Relaxed crystal structures

SrMg16Al12 (I-43m), relaxed in r2SCAN:
{"group": "I-43m", "cell": {"a": 10.545}, "sites": [["Sr", "2a", 0, 0, 0], ["Mg", "8c", 0.1817, 0.1817, 0.1817], ["Mg", "24g", 0.1416, 0.1416, 0.4607], ["Al", "24g", 0.092, 0.092, 0.7198]]}

UMg16Al12 (I-43m), relaxed in r2SCAN:
{"group": "I-43m", "cell": {"a": 10.48}, "sites": [["U", "2a", 0, 0, 0], ["Mg", "8c", 0.1804, 0.1804, 0.1804], ["Mg", "24g", 0.1417, 0.1417, 0.4624], ["Al", "24g", 0.0907, 0.0907, 0.723]]}

Mg16CdAl12 (I-43m), relaxed in r2SCAN:
{"group": "I-43m", "cell": {"a": 10.474}, "sites": [["Mg", "8c", 0.17, 0.17, 0.17], ["Mg", "24g", 0.1432, 0.1432, 0.4574], ["Cd", "2a", 0, 0, 0], ["Al", "24g", 0.0915, 0.0915, 0.7223]]}

Mg16TiAl12 (I-43m), relaxed in r2SCAN:
{"group": "I-43m", "cell": {"a": 10.396}, "sites": [["Mg", "8c", 0.1715, 0.1715, 0.1715], ["Mg", "24g", 0.143, 0.143, 0.4599], ["Ti", "2a", 0, 0, 0], ["Al", "24g", 0.0894, 0.0894, 0.7261]]}

YMg16Al12 (I-43m), relaxed in r2SCAN:
{"group": "I-43m", "cell": {"a": 10.476}, "sites": [["Y", "2a", 0, 0, 0], ["Mg", "8c", 0.1792, 0.1792, 0.1792], ["Mg", "24g", 0.142, 0.142, 0.4614], ["Al", "24g", 0.0906, 0.0906, 0.7225]]}

ThMg16Al12 (I-43m), relaxed in r2SCAN:
{"group": "I-43m", "cell": {"a": 10.52}, "sites": [["Th", "2a", 0, 0, 0], ["Mg", "8c", 0.1835, 0.1835, 0.1835], ["Mg", "24g", 0.1415, 0.1415, 0.4623], ["Al", "24g", 0.091, 0.091, 0.722]]}
